Relaxed structures from a DFT study of Sr(C5Me5)2 adsorbed on bare Cu(111)

They can include metastable forms and reference structures, such as a clean host or a free molecule. Learned potentials proposed many of the starting structures, and made any amorphous part.

The free adsorbate (C20H30Sr), relaxed in vdW-DF2:
51
C20H30Sr
Sr -0.436 -0.56 -0.298
C 1.122 -3.45 1.649
C 0.418 -2.13 1.89
C 1.06 -0.862 2.068
C 2.555 -0.621 2.043
C 0.053 0.101 2.394
C 0.288 1.544 2.79
C -1.212 -0.57 2.415
C -2.532 0.05 2.825
C -0.986 -1.95 2.106
C -2.028 -3.05 2.138
H 1.429 -3.924 2.59
H 0.483 -4.171 1.132
H 2.031 -3.329 1.052
H 2.797 0.423 1.829
H 3.021 -0.864 3.007
H 3.063 -1.233 1.29
H 0.371 1.655 3.878
H -0.528 2.2 2.47
H 1.211 1.941 2.36
H -2.677 0.017 3.912
H -2.6 1.103 2.534
H -3.387 -0.468 2.381
H -1.782 -3.873 1.46
H -3.023 -2.686 1.864
H -2.124 -3.49 3.139
C 2.146 2.205 -0.785
C 1.005 1.531 -1.517
C -0.358 1.968 -1.537
C -0.915 3.174 -0.808
C -1.074 1.142 -2.461
C -2.517 1.327 -2.883
C -0.153 0.192 -3.011
C -0.455 -0.799 -4.117
C 1.131 0.432 -2.425
C 2.425 -0.266 -2.791
H 1.808 2.716 0.12
H 2.635 2.962 -1.412
H 2.923 1.495 -0.487
H -0.827 4.088 -1.41
H -0.389 3.364 0.131
H -1.976 3.059 -0.569
H -3.134 1.734 -2.075
H -2.978 0.389 -3.206
H -2.609 2.024 -3.725
H 0.189 -1.682 -4.068
H -1.492 -1.148 -4.088
H -0.304 -0.359 -5.111
H 2.953 0.254 -3.601
H 3.12 -0.314 -1.947
H 2.258 -1.29 -3.137
